Relaxed structures from a DFT study of the (501)[010] symmetric tilt grain boundary in β-Sn

They can include metastable forms and reference structures, such as a clean host or a free molecule. Learned potentials proposed many of the starting structures, and made any amorphous part.

One form of the boundary (Sn56), relaxed in r2SCAN:
{"group": "Cmce", "cell": {"a": 5.883, "b": 16.994, "c": 31.01}, "sites": [["Sn", "8f", 0, 0.0104, 0.5494], ["Sn", "8f", 0, 0.0146, 0.1508], ["Sn", "8f", 0, 0.0365, 0.0538], ["Sn", "8f", 0, 0.0455, 0.2465], ["Sn", "8f", 0, 0.0591, 0.3453], ["Sn", "8f", 0, 0.1195, 0.6352], ["Sn", "8f", 0, 0.1332, 0.7353], ["Sn", "8f", 0, 0.1435, 0.9741], ["Sn", "8f", 0, 0.1577, 0.8762], ["Sn", "8f", 0, 0.1711, 0.4198], ["Sn", "8f", 0, 0.1845, 0.5171], ["Sn", "8f", 0, 0.1972, 0.1945], ["Sn", "8f", 0, 0.206, 0.0951], ["Sn", "8f", 0, 0.2319, 0.301]]}

One form of the boundary (Sn52), relaxed in r2SCAN:
{"group": "Cmce", "cell": {"a": 5.883, "b": 16.994, "c": 28.947}, "sites": [["Sn", "8f", 0, 0.0261, 0.1483], ["Sn", "8f", 0, 0.0404, 0.253], ["Sn", "8f", 0, 0.0537, 0.4594], ["Sn", "8f", 0, 0.0725, 0.3561], ["Sn", "8f", 0, 0.083, 0.9325], ["Sn", "8f", 0, 0.0995, 0.0369], ["Sn", "8f", 0, 0.1104, 0.6902], ["Sn", "8f", 0, 0.1217, 0.583], ["Sn", "8f", 0, 0.1473, 0.8064], ["Sn", "8f", 0, 0.2068, 0.1271], ["Sn", "8f", 0, 0.2201, 0.2344], ["Sn", "8f", 0, 0.2279, 0.4949], ["Sn", "8f", 0, 0.244, 0.3889]]}

One form of the boundary (Sn52), relaxed in r2SCAN:
{"group": "Cmce", "cell": {"a": 5.883, "b": 16.994, "c": 28.947}, "sites": [["Sn", "8f", 0, 0.0261, 0.8517], ["Sn", "8f", 0, 0.0404, 0.747], ["Sn", "8f", 0, 0.0537, 0.5407], ["Sn", "8f", 0, 0.0725, 0.6439], ["Sn", "8f", 0, 0.0831, 0.0675], ["Sn", "8f", 0, 0.0995, 0.9631], ["Sn", "8f", 0, 0.1104, 0.3098], ["Sn", "8f", 0, 0.1217, 0.417], ["Sn", "8f", 0, 0.1473, 0.1936], ["Sn", "8f", 0, 0.2068, 0.873], ["Sn", "8f", 0, 0.2201, 0.7656], ["Sn", "8f", 0, 0.2279, 0.5051], ["Sn", "8f", 0, 0.244, 0.6111]]}

The cleaved cell (Sn56), relaxed in r2SCAN with forces of up to 0.14 eV/Å left:
56
Lattice="5.8834 0 0 -2.9417 8.4971 0 0 0 44.0104" pbc="T T F"
Sn 0.001 7.166 6.955
Sn 2.943 7.224 7.83
Sn 2.943 1.377 8.281
Sn 0.001 4.707 8.642
Sn 2.943 4.331 8.908
Sn 0.001 1.465 9.271
Sn 0.001 7.655 10.238
Sn 2.943 7.093 10.9
Sn 0.001 4.846 11.643
Sn 2.943 4.037 11.872
Sn 0.001 1.772 12.32
Sn 2.943 1.052 12.771
Sn 2.943 7.498 13.921
Sn 0.001 6.624 14.145
Sn 2.943 4.54 14.88
Sn 0.001 3.568 15.01
Sn 2.943 1.477 15.735
Sn 0.001 0.769 16.364
Sn 0.001 7.062 17.179
Sn 2.943 6.237 17.561
Sn 0.001 4.154 17.98
Sn 2.943 3.202 18.206
Sn 0.001 0.976 19.412
Sn 2.943 0.343 19.594
Sn 2.943 6.605 20.65
Sn 0.001 3.559 20.946
Sn 2.943 3.592 21.278
Sn 0.001 6.562 21.635
Sn 0.001 0.248 22.824
Sn 2.943 0.988 22.873
Sn 0.001 3.146 24.024
Sn 2.943 4.047 24.247
Sn 0.001 6.169 24.701
Sn 2.943 6.952 25.196
Sn 2.943 0.595 25.995
Sn 0.001 1.442 26.471
Sn 2.943 3.514 27.256
Sn 0.001 4.478 27.401
Sn 2.943 6.515 28.229
Sn 0.001 7.419 28.557
Sn 0.001 0.944 29.469
Sn 2.943 1.827 29.742
Sn 0.001 4.007 30.422
Sn 2.943 4.834 30.795
Sn 0.001 6.903 31.595
Sn 2.943 7.676 31.96
Sn 2.943 1.404 32.754
Sn 0.001 2.346 32.936
Sn 2.943 4.236 33.894
Sn 0.001 5.24 34.178
Sn 2.943 8.153 34.916
Sn 2.943 0.053 35.462
Sn 0.001 2.571 35.98
Sn 2.943 5.633 36.579
Sn 2.943 2.689 36.797
Sn 0.001 6.075 37.055

The cleaved cell (Sn56), relaxed in r2SCAN with forces of up to 0.11 eV/Å left:
56
Lattice="5.8834 0 0 -2.9417 8.4971 0 0 0 44.0104" pbc="T T F"
Sn 2.943 3.283 7.283
Sn 0.001 2.682 7.41
Sn 2.943 8.233 7.435
Sn 0.001 7.948 8.33
Sn 2.943 5.685 8.929
Sn 0.001 5.03 9.28
Sn 2.943 2.279 10.091
Sn 0.001 1.295 10.212
Sn 0.001 7.82 11.339
Sn 2.943 7.044 11.634
Sn 0.001 4.81 12.271
Sn 2.943 3.991 12.608
Sn 0.001 1.884 13.39
Sn 2.943 1.095 13.721
Sn 2.943 7.44 14.634
Sn 0.001 6.531 14.955
Sn 2.943 4.492 15.65
Sn 0.001 3.555 15.876
Sn 2.943 1.444 16.718
Sn 0.001 0.637 17.134
Sn 0.001 7.011 17.978
Sn 2.943 6.185 18.412
Sn 0.001 4.066 18.84
Sn 2.943 3.195 19.141
Sn 0.001 1.007 20.232
Sn 2.943 0.269 20.391
Sn 2.943 6.574 21.508
Sn 0.001 3.561 21.873
Sn 2.943 3.561 22.137
Sn 0.001 6.574 22.502
Sn 0.001 0.269 23.62
Sn 2.943 1.007 23.779
Sn 0.001 3.195 24.869
Sn 2.943 4.066 25.171
Sn 0.001 6.185 25.598
Sn 2.943 7.011 26.033
Sn 2.943 0.637 26.877
Sn 0.001 1.444 27.292
Sn 2.943 3.555 28.134
Sn 0.001 4.492 28.361
Sn 2.943 6.531 29.055
Sn 0.001 7.44 29.376
Sn 0.001 1.095 30.29
Sn 2.943 1.884 30.621
Sn 0.001 3.991 31.403
Sn 2.943 4.81 31.74
Sn 0.001 7.044 32.377
Sn 2.943 7.82 32.672
Sn 2.943 1.295 33.799
Sn 0.001 2.279 33.92
Sn 2.943 5.03 34.73
Sn 0.001 5.685 35.082
Sn 2.943 7.948 35.68
Sn 2.943 2.682 36.601
Sn 0.001 8.233 36.576
Sn 0.001 3.283 36.727
